Relaxed point defects in Ba5Ge2N6 (C2/c)

Each is one defect in a periodic cell, named by the atoms that it adds and removes. Nearby atoms may have rearranged, and its site needn't be the most stable one. Unless it was free, the lattice is the bulk crystal's, which may come from another functional.

K in place of one Ba atom (Ba29Ge12KN36, charge -1), relaxed in r2SCAN:
78
Lattice="10.6468 0 -0.0289 5.3234 10.5339 -0.0144 -2.3608 0 14.0886" pbc="T T T"
Ba 4.744 1.902 0.064
Ba 10.048 5.387 0.068
Ba 4.736 8.925 0.069
N 8.242 0.62 0.794
N 2.92 4.142 0.836
N 8.252 7.639 0.793
Ge 8.09 2.586 1.047
Ge 13.398 6.106 1.01
Ge 8.081 9.606 1.027
N 4.365 6.731 1.727
N 9.7 10.213 1.715
N 9.697 3.188 1.764
N 11.881 6.624 2.024
N 6.568 10.113 2.047
N 6.565 3.092 2.05
Ba 6.5 0.53 2.968
Ba 11.804 4.073 2.985
Ba 6.496 7.551 2.961
Ba 10.08 0.814 3.536
Ba 4.724 4.334 3.481
Ba 10.048 7.828 3.489
Ba 2.991 0.546 4.021
Ba 13.618 7.583 3.995
Ba 8.288 4.002 4.077
N 8.226 6.575 4.94
N 13.55 10.137 4.947
N 2.908 3.1 4.955
N 5.086 6.706 5.215
N 10.421 10.192 5.242
N 10.43 3.166 5.277
Ge 6.688 6.094 5.938
Ge 1.408 2.564 5.988
Ge 12.039 9.613 5.958
N 1.274 0.595 6.202
N 6.467 4.141 6.183
N 11.896 7.64 6.193
Ba 4.739 1.876 6.926
Ba 4.741 8.908 6.927
Ba 10.086 5.349 6.986
Ba 3.555 5.136 7.111
Ba 8.865 8.626 7.117
Ba 8.947 1.632 7.241
N 6.993 6.435 7.805
N 12.365 9.926 7.836
N 1.763 2.871 7.852
Ge 1.573 0.915 8.1
Ge 6.863 4.453 8.054
Ge 12.22 7.952 8.069
N 8.473 3.864 8.735
N 3.199 0.312 8.791
N 3.189 7.35 8.796
N 0.072 0.307 9.06
N 5.348 3.945 9.081
N 10.702 7.428 9.075
Ba 5.331 6.503 10.014
Ba 10.625 9.988 10.024
K -0.008 2.951 10.099
Ba 3.452 2.725 10.463
Ba 8.912 6.147 10.57
Ba 3.563 9.716 10.555
Ba 7.156 2.957 11.017
Ba 1.801 6.453 11.074
Ba 7.105 10.018 11.06
N 7.049 0.415 12.001
N 7.066 7.443 11.999
N 1.747 3.935 12.066
N 3.916 0.348 12.317
N 3.926 7.334 12.316
N 9.219 3.831 12.353
Ge 5.537 0.953 13.004
Ge 0.207 4.421 13.03
Ge 5.542 7.947 13.006
N 10.685 6.411 13.225
N 5.362 9.913 13.245
N 5.411 2.916 13.26
Ba 8.881 8.643 13.946
Ba 8.875 1.628 13.962
Ba 3.562 5.128 13.972

K in place of one Ba atom (Ba29Ge12KN36, charge +1, atomic moments summing to 1.3 μB), loosely relaxed in r2SCAN:
78
Lattice="10.6468 0 -0.0289 5.3234 10.5339 -0.0144 -2.3608 0 14.0886" pbc="T T T"
Ba 10.007 5.361 -0.007
Ba 4.678 1.95 0.123
Ba 4.674 8.92 0.113
N 8.203 0.617 0.825
N 2.817 4.124 0.762
N 8.253 7.68 0.811
Ge 8.083 2.593 0.987
Ge 13.359 6.092 0.986
Ge 8.015 9.645 1.052
N 9.695 3.195 1.697
N 9.618 10.292 1.742
N 4.328 6.663 1.755
N 6.564 3.148 1.978
N 11.847 6.617 1.999
N 6.49 10.116 2.068
Ba 11.814 4.062 2.911
Ba 6.428 0.609 2.993
Ba 6.454 7.572 2.977
Ba 9.974 0.846 3.364
Ba 10.001 7.876 3.404
Ba 4.723 4.334 3.513
Ba 8.308 4.172 3.913
Ba 13.575 7.552 3.99
Ba 2.893 0.519 4.075
N 2.889 3.09 4.928
N 8.224 6.705 4.964
N 13.5 10.146 4.954
N 10.383 3.287 5.223
N 5.089 6.703 5.297
N 10.373 10.221 5.255
Ge 1.346 2.67 5.918
Ge 6.729 6.119 5.976
Ge 11.978 9.602 5.958
N 6.63 4.138 6.169
N 11.87 7.632 6.198
N 1.12 0.694 6.262
Ba 10.103 5.537 6.82
Ba 8.748 1.699 6.885
Ba 4.787 1.934 6.944
Ba 4.673 8.921 6.88
Ba 3.604 5.148 7.161
Ba 8.837 8.68 7.15
N 1.786 3.011 7.775
N 7.106 6.425 7.842
N 12.273 9.923 7.836
Ge 1.667 1.138 8.015
Ge 7.045 4.422 8.088
Ge 12.214 7.954 8.082
N 3.077 0.361 8.848
N 3.209 7.37 8.786
N -0.057 0.557 9.08
N 5.511 3.904 9.108
N 10.711 7.393 9.09
N 9.622 1.283 9.462
K 0.152 3.554 9.888
Ba 5.35 6.471 10.031
Ba 10.544 9.96 10.04
Ba 3.669 2.765 10.725
Ba 8.865 6.331 10.674
Ba 3.47 9.564 10.71
Ba 7.402 2.694 10.842
Ba 1.815 6.465 11.1
Ba 7.005 10.244 11.184
N 6.97 0.236 12.034
N 7.043 7.644 11.97
N 1.764 3.95 12.059
N 9.206 3.931 12.199
N 3.861 0.354 12.349
N 3.946 7.292 12.34
Ge 5.513 0.896 13.025
Ge 0.184 4.448 12.968
Ge 5.519 7.999 13.03
N 5.501 2.866 13.168
N 10.676 6.439 13.199
N 5.226 9.943 13.283
Ba 8.886 1.67 13.897
Ba 3.531 5.161 14.014
Ba 8.858 8.672 13.998

K in place of one Ba atom (Ba29Ge12KN36, charge +3, atomic moments summing to 1.3 μB), loosely relaxed in r2SCAN:
78
Lattice="10.6468 0 -0.0289 5.3234 10.5339 -0.0144 -2.3608 0 14.0886" pbc="T T T"
Ba 10.031 5.376 0.013
Ba 4.679 1.948 0.143
Ba 4.673 8.937 0.106
N 8.151 0.615 0.826
N 2.826 4.128 0.761
N 8.296 7.699 0.834
Ge 8.086 2.591 0.976
Ge 13.363 6.098 0.98
Ge 8.027 9.663 1.068
N 9.704 3.184 1.688
N 4.34 6.665 1.736
N 9.615 10.319 1.779
N 6.583 3.169 1.98
N 11.868 6.622 2.014
N 6.488 10.104 2.076
Ba 11.828 4.044 2.905
Ba 6.458 7.562 2.924
Ba 6.403 0.634 3.032
Ba 9.963 0.83 3.317
Ba 10.01 7.91 3.358
Ba 4.707 4.317 3.451
Ba 8.344 4.222 3.819
Ba 13.613 7.599 3.917
Ba 2.867 0.438 4.107
N 2.872 3.041 4.91
N 8.265 6.753 4.994
N 13.492 10.145 4.955
N 10.366 3.318 5.229
N 5.112 6.66 5.316
N 10.37 10.134 5.319
Ge 1.316 2.651 5.902
Ge 6.776 6.159 5.904
Ge 12.004 9.539 5.972
N 6.738 4.059 6.102
N 12.044 7.539 6.233
N 1.043 0.699 6.276
Ba 8.672 1.66 6.775
Ba 10.122 5.554 6.801
Ba 4.645 1.897 6.921
Ba 4.649 8.934 6.894
Ba 3.307 5.278 7.048
Ba 8.855 8.688 7.181
N 1.798 3.019 7.753
N 12.325 9.882 7.837
Ge 6.637 4.496 7.887
N 7.111 6.296 7.864
Ge 1.614 1.152 8.02
Ge 12.262 7.945 8.131
N 3.029 0.35 8.828
N 3.259 7.359 8.859
N -0.095 0.691 9.143
N 5.612 3.696 9.109
N 10.731 7.388 9.088
N 9.531 1.41 9.374
K 0.223 3.582 9.904
Ba 10.568 9.992 10.02
Ba 5.336 6.401 10.17
Ba 3.51 9.608 10.713
Ba 3.652 2.73 10.771
Ba 8.962 6.406 10.837
Ba 7.422 2.666 10.919
Ba 1.831 6.492 11.139
Ba 7.016 10.219 11.175
N 6.978 0.234 12.037
N 7.032 7.64 11.98
N 1.797 3.966 12.07
N 9.242 3.926 12.172
N 3.862 0.37 12.323
N 3.961 7.309 12.364
Ge 5.513 0.895 13.019
Ge 0.207 4.443 12.97
Ge 5.531 8.017 13.061
N 5.516 2.865 13.154
N 10.647 6.439 13.201
N 5.254 9.958 13.299
Ba 8.932 1.683 13.926
Ba 3.552 5.15 14.021
Ba 8.868 8.715 14.037

K in place of one Ba atom (Ba29Ge12KN36, atomic moments summing to 0.7 μB), loosely relaxed in r2SCAN:
78
Lattice="10.6468 0 -0.0289 5.3234 10.5339 -0.0144 -2.3608 0 14.0886" pbc="T T T"
Ba 10.066 5.355 0.047
Ba 4.665 1.868 0.066
Ba 4.79 9.059 0.068
N 8.085 0.599 0.801
N 2.952 4.167 0.804
N 8.283 7.607 0.82
Ge 8.014 2.582 0.997
Ge 13.414 6.125 1.03
Ge 8.09 9.584 1.049
N 9.604 3.18 1.732
N 4.374 6.752 1.743
N 9.691 10.205 1.765
N 6.501 3.123 2.001
N 11.884 6.577 2.043
N 6.572 10.056 2.061
Ba 11.793 3.988 2.897
Ba 6.443 0.59 3.025
Ba 6.501 7.525 2.981
Ba 10.023 0.807 3.369
Ba 4.685 4.333 3.469
Ba 10.045 7.803 3.471
Ba 8.266 4.036 4.024
Ba 13.63 7.563 4.01
Ba 2.943 0.495 4.062
N 2.889 3.081 4.942
N 13.538 10.129 4.924
N 8.234 6.589 4.985
N 10.404 3.153 5.205
N 5.101 6.677 5.282
N 10.404 10.171 5.274
Ge 1.372 2.57 5.949
Ge 12.038 9.594 5.949
Ge 6.712 6.071 5.988
N 1.232 0.605 6.225
N 6.551 4.104 6.225
N 11.919 7.621 6.19
Ba 4.731 1.889 6.929
Ba 10.09 5.378 6.89
Ba 4.748 8.914 6.918
Ba 8.884 1.614 7.107
Ba 3.555 5.132 7.135
Ba 8.871 8.627 7.116
N 1.698 2.923 7.817
N 12.388 9.921 7.82
N 7.05 6.39 7.866
Ge 1.576 0.953 8.09
Ge 6.913 4.412 8.1
Ge 12.243 7.955 8.062
N 3.192 0.356 8.782
N 8.542 3.823 8.768
N 3.213 7.369 8.802
N 0.066 0.431 9.107
N 5.417 3.88 9.122
N 10.723 7.434 9.055
Ba 0.031 3.002 10.033
Ba 5.303 6.438 10.047
Ba 10.635 10.002 9.976
Ba 8.869 6.202 10.494
Ba 3.602 2.703 10.633
Ba 3.577 9.75 10.578
Ba 7.129 9.939 11.024
Ba 7.219 2.918 11.123
Ba 1.794 6.557 11.101
N 6.997 0.353 11.996
N 1.765 3.991 12.016
N 7.067 7.374 12.01
N 9.289 3.968 12.235
N 3.883 0.305 12.298
N 3.944 7.384 12.332
Ge 5.504 0.906 12.997
Ge 0.243 4.494 13.021
Ge 5.583 7.928 13.031
N 5.319 2.874 13.203
N 10.737 6.465 13.252
N 5.493 9.885 13.254
K 9.063 1.684 13.981
Ba 3.549 5.152 13.982
Ba 8.898 8.646 13.974

K in place of one Ba atom (Ba29Ge12KN36, charge +2, atomic moments summing to 0.8 μB), loosely relaxed in r2SCAN:
78
Lattice="10.6468 0 -0.0289 5.3234 10.5339 -0.0144 -2.3608 0 14.0886" pbc="T T T"
Ba 10.015 5.369 0.001
Ba 4.675 1.955 0.147
Ba 4.667 8.927 0.107
N 8.187 0.622 0.819
N 2.826 4.133 0.76
N 8.272 7.691 0.817
Ge 8.082 2.598 0.982
Ge 13.358 6.102 0.979
Ge 8.016 9.655 1.057
N 9.694 3.201 1.691
N 4.328 6.672 1.748
N 9.613 10.3 1.758
N 6.57 3.156 1.981
N 11.854 6.621 2.001
N 6.488 10.113 2.071
Ba 11.819 4.048 2.905
Ba 6.454 7.568 2.949
Ba 6.411 0.616 3.004
Ba 9.969 0.84 3.332
Ba 10.001 7.884 3.391
Ba 4.712 4.317 3.485
Ba 8.322 4.184 3.881
Ba 13.58 7.563 3.964
Ba 2.887 0.481 4.094
N 2.887 3.067 4.924
N 8.236 6.709 4.982
N 13.5 10.134 4.954
N 10.376 3.296 5.225
N 5.098 6.685 5.295
N 10.377 10.187 5.28
Ge 1.338 2.666 5.907
Ge 6.742 6.13 5.944
Ge 11.991 9.571 5.965
N 6.649 4.113 6.152
N 11.922 7.591 6.215
N 1.084 0.7 6.272
Ba 8.749 1.653 6.833
Ba 10.132 5.53 6.824
Ba 4.746 1.902 6.935
Ba 4.679 8.911 6.887
Ba 3.544 5.17 7.147
Ba 8.863 8.671 7.161
N 1.786 3.02 7.764
N 7.092 6.366 7.849
N 12.281 9.902 7.84
Ge 1.652 1.151 8.014
Ge 6.903 4.45 8.011
Ge 12.234 7.944 8.102
N 3.052 0.353 8.841
N 3.235 7.362 8.806
N -0.116 0.615 9.071
N 5.539 3.844 9.104
N 10.727 7.38 9.097
N 9.585 1.354 9.482
K 0.197 3.586 9.89
Ba 10.545 9.958 10.038
Ba 5.36 6.46 10.089
Ba 3.475 9.58 10.706
Ba 3.672 2.765 10.766
Ba 8.914 6.376 10.768
Ba 7.419 2.674 10.858
Ba 1.834 6.46 11.111
Ba 6.993 10.252 11.18
N 6.964 0.244 12.024
N 7.039 7.665 11.968
N 1.775 3.947 12.065
N 9.222 3.934 12.182
N 3.854 0.367 12.336
N 3.957 7.296 12.343
Ge 5.508 0.903 13.017
Ge 0.194 4.447 12.969
Ge 5.523 8.012 13.041
N 5.493 2.873 13.162
N 10.67 6.444 13.191
N 5.229 9.952 13.29
Ba 8.89 1.674 13.895
Ba 3.536 5.162 14.017
Ba 8.855 8.696 14.006

Sb in place of one Ge atom (Ba30Ge11N36Sb, charge +1), loosely relaxed in r2SCAN:
78
Lattice="10.6468 0 -0.0289 5.3234 10.5339 -0.0144 -2.3608 0 14.0886" pbc="T T T"
Ba 10.032 5.414 0.038
Ba 4.735 1.898 0.057
Ba 4.731 8.901 0.05
N 8.273 0.636 0.825
N 2.935 4.14 0.824
N 8.229 7.636 0.8
Ge 8.07 2.606 1.019
Ge 13.404 6.112 1.004
Ge 8.066 9.601 1.016
N 9.677 3.227 1.718
N 4.366 6.726 1.734
N 9.677 10.222 1.71
N 6.548 3.11 2.019
N 11.882 6.597 2.018
N 6.55 10.12 2.028
Ba 11.783 4.065 2.895
Ba 6.456 0.562 2.974
Ba 6.481 7.585 2.982
Ba 9.964 0.787 3.325
Ba 4.726 4.36 3.394
Ba 10.044 7.821 3.472
Ba 2.976 0.513 3.965
Ba 8.24 4.072 3.987
Ba 13.612 7.564 4.005
N 2.966 3.131 4.929
N 8.216 6.62 4.945
N 13.532 10.129 4.919
N 10.397 10.202 5.224
N 10.315 3.158 5.254
N 5.088 6.68 5.265
Ge 12.014 9.599 5.923
Sb 1.394 2.565 6.016
Ge 6.709 6.095 5.962
N 6.588 4.117 6.222
N 11.87 7.64 6.176
N 1.339 0.517 6.297
Ba 9.979 5.478 6.927
Ba 4.713 8.915 6.901
Ba 4.801 1.866 6.956
Ba 8.736 1.614 7.137
Ba 8.868 8.684 7.116
Ba 3.629 5.186 7.159
N 7.064 6.418 7.83
N 12.322 9.943 7.801
N 1.822 2.875 7.975
Ge 12.213 7.961 8.049
Ge 6.908 4.456 8.096
Ge 1.615 0.863 8.198
N 8.526 3.85 8.788
N 3.198 7.396 8.777
N 3.234 0.313 8.865
N 0.064 0.392 9.121
N 5.392 3.94 9.102
N 10.714 7.41 9.063
Ba 5.336 6.505 10.012
Ba -0.027 2.963 10.074
Ba 10.67 9.949 10.057
Ba 3.581 2.699 10.598
Ba 8.902 6.207 10.583
Ba 3.565 9.716 10.607
Ba 1.817 6.438 11.039
Ba 7.116 2.991 11.074
Ba 7.142 9.992 11.123
N 7.064 0.428 12.019
N 1.724 3.906 12.024
N 7.051 7.432 12.013
N 9.244 3.822 12.32
N 3.918 7.323 12.299
N 3.939 0.283 12.353
Ge 5.545 0.918 13.032
Ge 0.214 4.435 13.033
Ge 5.524 7.931 13.012
N 5.355 2.888 13.237
N 10.708 6.406 13.215
N 5.339 9.901 13.235
Ba 8.886 1.608 13.947
Ba 3.556 5.13 13.952
Ba 8.89 8.632 13.997

Sb in place of one Ge atom (Ba30Ge11N36Sb, charge -1), loosely relaxed in r2SCAN:
78
Lattice="10.6468 0 -0.0289 5.3234 10.5339 -0.0144 -2.3608 0 14.0886" pbc="T T T"
Ba 4.748 8.926 0.031
Ba 4.734 1.896 0.096
Ba 10.032 5.439 0.055
N 8.18 0.644 0.821
N 2.99 4.157 0.77
N 8.279 7.679 0.839
Ge 8.068 2.616 0.998
Ge 13.392 6.12 0.981
Ge 8.074 9.654 1.078
N 9.705 3.211 1.642
N 4.337 6.781 1.698
N 9.669 10.266 1.795
N 6.597 3.201 2.013
N 11.859 6.539 2.014
N 6.521 10.146 2.019
Ba 11.873 3.926 2.777
Ba 6.462 7.611 2.979
Ba 6.352 0.692 3.115
Ba 9.888 0.743 3.307
Ba 4.76 4.389 3.464
Ba 10.04 7.891 3.487
Ba 8.377 4.076 3.991
Ba 13.548 7.518 4.032
Ba 2.751 0.527 4.212
N 3.065 3.049 4.872
N 8.232 6.619 4.915
N 13.474 10.119 4.924
N 10.369 2.761 5.109
N 5.095 6.651 5.187
N 10.377 10.22 5.304
Ge 6.716 6.087 5.907
Sb 1.407 3.445 6.028
Ge 11.994 9.618 5.995
N 6.639 4.111 6.187
N 11.915 7.672 6.236
N 6.826 10.403 6.403
Ba 4.722 8.931 6.877
Ba 4.644 1.905 6.951
Ba 9.923 5.673 6.994
Ba 8.81 1.647 7.059
Ba 8.756 8.767 7.109
Ba 3.764 5.319 7.203
N 6.927 6.427 7.785
N 1.902 2.685 7.88
N 12.37 9.933 7.885
Ge 1.604 0.772 8.036
Ge 6.915 4.466 8.07
Ge 12.245 7.959 8.101
N 8.543 3.928 8.785
N 3.223 7.39 8.863
N 3.195 0.311 8.962
N 0.01 0.461 9.073
N 5.422 3.937 9.104
N 10.759 7.362 9.122
Ba 0.036 3.011 9.924
Ba 5.398 6.532 10.068
Ba 10.592 9.915 10.067
Ba 3.508 9.75 10.442
Ba 3.585 2.666 10.549
Ba 8.955 6.225 10.686
Ba 7.142 2.949 11.027
Ba 1.869 6.462 11.081
Ba 7.057 10.065 11.089
N 7.025 0.409 12.023
N 1.739 3.906 11.993
N 7.08 7.493 12.041
N 9.26 3.803 12.29
N 3.887 0.308 12.361
N 3.96 7.353 12.351
Ge 5.506 0.93 13.021
Ge 0.227 4.423 12.995
Ge 5.557 7.995 13.052
N 5.355 2.905 13.209
N 10.66 6.402 13.189
N 5.381 9.952 13.293
Ba 8.871 1.599 13.889
Ba 3.55 5.13 13.979
Ba 8.871 8.702 14.027

Sb in place of one Ge atom (Ba30Ge11N36Sb, atomic moments summing to 0.7 μB), loosely relaxed in r2SCAN:
78
Lattice="10.6468 0 -0.0289 5.3234 10.5339 -0.0144 -2.3608 0 14.0886" pbc="T T T"
Ba 4.748 8.917 0.023
Ba 4.738 1.902 0.098
Ba 10.027 5.442 0.052
N 8.185 0.648 0.826
N 2.995 4.157 0.786
N 8.275 7.684 0.832
Ge 8.068 2.622 1.002
Ge 13.398 6.122 0.986
Ge 8.074 9.654 1.069
N 9.706 3.21 1.655
N 4.344 6.777 1.707
N 9.665 10.271 1.791
N 6.602 3.212 2.026
N 11.863 6.532 2.02
N 6.527 10.149 2.025
Ba 11.863 3.941 2.768
Ba 6.47 7.615 2.977
Ba 6.361 0.685 3.098
Ba 9.879 0.732 3.277
Ba 4.754 4.41 3.435
Ba 10.042 7.881 3.48
Ba 8.364 4.083 3.983
Ba 13.56 7.521 4.023
Ba 2.788 0.545 4.158
N 3.033 3.117 4.914
N 8.233 6.615 4.915
N 13.471 10.11 4.916
N 10.356 2.746 5.131
N 5.096 6.648 5.199
N 10.37 10.215 5.286
Ge 6.719 6.08 5.908
Ge 11.985 9.599 5.971
Sb 1.39 3.264 6.06
N 6.649 4.102 6.189
N 11.896 7.647 6.222
N 6.854 10.494 6.377
Ba 4.723 8.953 6.863
Ba 4.668 1.878 6.977
Ba 9.913 5.664 7.008
Ba 8.712 1.635 7.094
Ba 8.748 8.769 7.093
Ba 3.758 5.295 7.197
N 6.964 6.421 7.782
N 1.935 2.719 7.932
N 12.349 9.929 7.859
Ge 1.592 0.768 8.056
Ge 6.922 4.463 8.074
Ge 12.238 7.956 8.087
N 8.55 3.907 8.784
N 3.224 7.393 8.832
N 3.196 0.36 8.957
N 0.003 0.459 9.058
N 5.426 3.944 9.101
N 10.751 7.366 9.107
Ba 0.023 2.999 9.966
Ba 5.4 6.546 10.052
Ba 10.592 9.92 10.067
Ba 3.519 9.736 10.463
Ba 3.603 2.683 10.586
Ba 8.96 6.229 10.692
Ba 7.14 2.962 11.042
Ba 1.867 6.459 11.068
Ba 7.063 10.067 11.102
N 7.026 0.41 12.016
N 1.742 3.911 12.004
N 7.079 7.497 12.034
N 9.264 3.807 12.3
N 3.96 7.357 12.334
N 3.893 0.306 12.362
Ge 5.511 0.928 13.023
Ge 0.231 4.427 13.007
Ge 5.555 7.995 13.044
N 5.351 2.902 13.216
N 10.67 6.405 13.196
N 5.374 9.953 13.285
Ba 8.875 1.597 13.886
Ba 3.558 5.138 13.966
Ba 8.878 8.699 14.027

V in place of one Ge atom (Ba30Ge11N36V, charge +1), loosely relaxed in r2SCAN:
78
Lattice="10.6468 0 -0.0289 5.3234 10.5339 -0.0144 -2.3608 0 14.0886" pbc="T T T"
Ba 4.735 1.891 0.077
Ba 10.05 5.401 0.064
Ba 4.726 8.908 0.084
N 8.249 0.625 0.806
N 2.915 4.112 0.833
N 8.259 7.641 0.781
Ge 8.083 2.59 1.044
Ge 13.396 6.086 1.021
Ge 8.079 9.602 1.016
N 4.372 6.683 1.739
N 9.695 10.225 1.701
N 9.693 3.197 1.761
N 11.885 6.598 2.035
N 6.563 10.089 2.048
N 6.563 3.116 2.054
Ba 6.502 0.538 2.968
Ba 11.795 4.06 2.98
Ba 6.502 7.532 2.955
Ba 4.692 4.318 3.419
Ba 10.053 0.795 3.47
Ba 10.056 7.817 3.47
Ba 2.997 0.511 3.991
Ba 8.282 4.046 4.026
Ba 13.634 7.584 3.989
N 13.554 10.141 4.944
N 2.79 3.021 5.033
N 8.23 6.601 4.952
N 5.089 6.65 5.24
N 10.419 10.186 5.235
N 10.496 3.142 5.3
Ge 12.036 9.599 5.942
V 1.372 2.532 6.046
Ge 6.71 6.08 5.956
N 1.263 0.658 6.18
N 6.587 4.105 6.21
N 11.903 7.636 6.189
Ba 4.777 1.878 6.903
Ba 10.073 5.396 6.941
Ba 4.71 8.883 6.935
Ba 8.788 1.624 7.131
Ba 3.564 5.162 7.141
Ba 8.879 8.634 7.121
N 1.653 2.99 7.812
N 7.03 6.418 7.827
N 12.364 9.934 7.819
Ge 1.567 0.94 8.086
Ge 6.898 4.452 8.086
Ge 12.222 7.963 8.066
N 3.198 0.413 8.763
N 8.513 3.862 8.797
N 3.194 7.369 8.794
N 0.047 0.424 9.046
N 5.378 3.924 9.083
N 10.701 7.446 9.069
Ba 5.32 6.488 10.025
Ba 10.638 10.012 10.004
Ba -0.023 2.974 10.062
Ba 3.578 2.714 10.598
Ba 8.894 6.22 10.582
Ba 3.573 9.727 10.598
Ba 7.117 2.972 11.072
Ba 1.789 6.49 11.083
Ba 7.128 10.01 11.07
N 7.05 0.405 12.001
N 1.727 3.929 12.022
N 7.056 7.464 11.987
N 3.923 0.321 12.316
N 9.244 3.808 12.314
N 3.918 7.339 12.311
Ge 5.539 0.926 13.018
Ge 0.21 4.425 13.037
Ge 5.535 7.951 13
N 10.681 6.388 13.239
N 5.354 9.921 13.231
N 5.382 2.897 13.258
Ba 8.878 1.615 13.974
Ba 3.567 5.132 13.958
Ba 8.884 8.634 13.964

Al in place of one Ge atom (AlBa30Ge11N36, charge -1), relaxed in r2SCAN:
78
Lattice="10.6468 0 -0.0289 5.3234 10.5339 -0.0144 -2.3608 0 14.0886" pbc="T T T"
Ba 4.734 1.888 0.072
Ba 10.069 5.393 0.087
Ba 4.73 8.925 0.085
N 8.24 0.601 0.779
N 2.916 4.133 0.811
N 8.244 7.639 0.806
Ge 8.08 2.567 1.031
Ge 13.394 6.096 1.019
Ge 8.081 9.613 1.032
N 9.694 3.184 1.721
N 4.362 6.72 1.731
N 9.704 10.215 1.713
N 6.556 3.061 2.034
N 11.88 6.619 2.029
N 6.564 10.13 2.036
Ba 6.506 0.52 2.972
Ba 11.822 4.041 3.022
Ba 6.481 7.575 2.985
Ba 4.744 4.314 3.518
Ba 10.044 7.847 3.475
Ba 10.094 0.836 3.566
Ba 8.302 4.062 4.012
Ba 13.619 7.556 4.011
Ba 2.972 0.544 4.06
N 13.56 10.114 4.947
N 2.912 3.072 4.957
N 8.219 6.629 4.954
N 10.415 3.179 5.258
N 5.09 6.696 5.259
N 10.434 10.188 5.251
Al 1.391 2.572 6.002
Ge 6.704 6.102 5.963
Ge 12.045 9.596 5.959
N 1.235 0.589 6.216
N 6.562 4.134 6.201
N 11.898 7.622 6.2
Ba 4.706 1.902 6.902
Ba 10.074 5.375 6.891
Ba 4.754 8.92 6.937
Ba 8.891 1.642 7.099
Ba 3.508 5.114 7.124
Ba 8.859 8.645 7.107
N 7.032 6.423 7.84
N 12.39 9.91 7.83
N 1.757 2.906 7.875
Ge 1.574 0.952 8.064
Ge 6.892 4.451 8.074
Ge 12.225 7.947 8.074
N 3.186 0.32 8.788
N 8.505 3.861 8.783
N 3.187 7.348 8.817
N 0.059 0.424 9.113
N 5.379 3.926 9.083
N 10.706 7.445 9.088
Ba -0.016 2.976 10.018
Ba 5.304 6.477 10.023
Ba 10.636 10.014 9.986
Ba 3.521 2.695 10.491
Ba 8.88 6.206 10.538
Ba 3.551 9.726 10.55
Ba 7.118 9.99 11.043
Ba 7.111 2.977 11.065
Ba 1.791 6.486 11.089
N 7.049 0.423 11.991
N 1.722 3.928 12.016
N 7.049 7.43 12.004
N 3.912 0.314 12.305
N 9.233 3.828 12.309
N 3.918 7.33 12.33
Ge 5.526 0.927 12.998
Ge 0.204 4.437 13.026
Ge 5.534 7.945 13.017
N 5.369 2.892 13.245
N 10.678 6.406 13.23
N 5.372 9.912 13.242
Ba 8.873 1.625 13.982
Ba 3.551 5.124 13.989
Ba 8.877 8.643 13.952

Al in place of one Ge atom (AlBa30Ge11N36, charge +1), loosely relaxed in r2SCAN:
78
Lattice="10.6468 0 -0.0289 5.3234 10.5339 -0.0144 -2.3608 0 14.0886" pbc="T T T"
Ba 4.763 1.936 0.087
Ba 10.052 5.412 0.118
Ba 4.705 8.899 0.068
N 8.176 0.598 0.766
N 2.991 4.148 0.833
N 8.329 7.681 0.771
Ge 13.425 6.111 1.044
Ge 8.079 9.635 1.008
Ge 8.118 2.573 1.057
N 9.765 3.129 1.737
N 9.657 10.306 1.716
N 4.381 6.756 1.761
N 6.554 10.075 2.018
N 6.684 3.142 2.14
N 11.888 6.516 2.066
Ba 11.941 3.913 2.892
Ba 6.553 7.519 2.943
Ba 6.443 0.557 2.998
Ba 9.954 0.628 3.375
Ba 10.048 7.819 3.452
Ba 4.859 4.359 3.55
Ba 2.898 0.579 4.033
Ba 8.499 3.872 4.133
Ba 13.608 7.459 4.065
N 8.334 6.468 4.928
N 13.46 10.013 4.919
N 3.027 3.179 5.016
N 10.324 10.145 5.207
N 5.205 6.748 5.271
N 10.547 2.434 5.372
N 0.629 1.119 5.902
Ge 6.801 6.064 5.95
Ge 11.943 9.54 5.914
Al 1.614 2.773 6.075
N 6.606 4.104 6.222
N 11.824 7.585 6.224
Ba 4.86 1.873 6.889
Ba 4.727 8.947 6.899
Ba 10.152 5.366 7.045
Ba 8.93 8.539 7.124
Ba 8.748 1.557 7.187
Ba 3.697 5.185 7.169
N 7.104 6.41 7.825
N 12.21 9.933 7.788
N 1.746 3.047 7.924
Ge 1.426 1.131 8.081
Ge 6.937 4.464 8.103
Ge 12.212 7.971 8.076
N 3.032 0.327 8.499
N 8.535 3.863 8.822
N 3.216 7.458 8.786
N -0.021 0.506 9.083
N 5.407 3.963 9.107
N 10.71 7.409 9.093
Ba 5.359 6.549 10.009
Ba 10.557 10.03 9.964
Ba -0.065 3.009 10.129
Ba 3.504 2.777 10.484
Ba 3.552 9.746 10.62
Ba 8.919 6.223 10.663
Ba 7.098 10.035 11.02
Ba 7.087 3.036 11.105
Ba 1.829 6.501 11.085
N 6.987 0.433 11.945
N 1.744 3.965 12.031
N 7.082 7.509 11.976
N 3.868 0.38 12.256
N 3.953 7.324 12.326
N 9.251 3.839 12.372
Ge 5.489 0.954 12.985
Ge 5.562 7.974 12.999
Ge 0.234 4.459 13.059
N 5.352 9.937 13.209
N 5.375 2.913 13.285
N 10.705 6.429 13.258
Ba 8.867 1.593 13.935
Ba 3.588 5.135 13.99
Ba 8.882 8.688 13.977
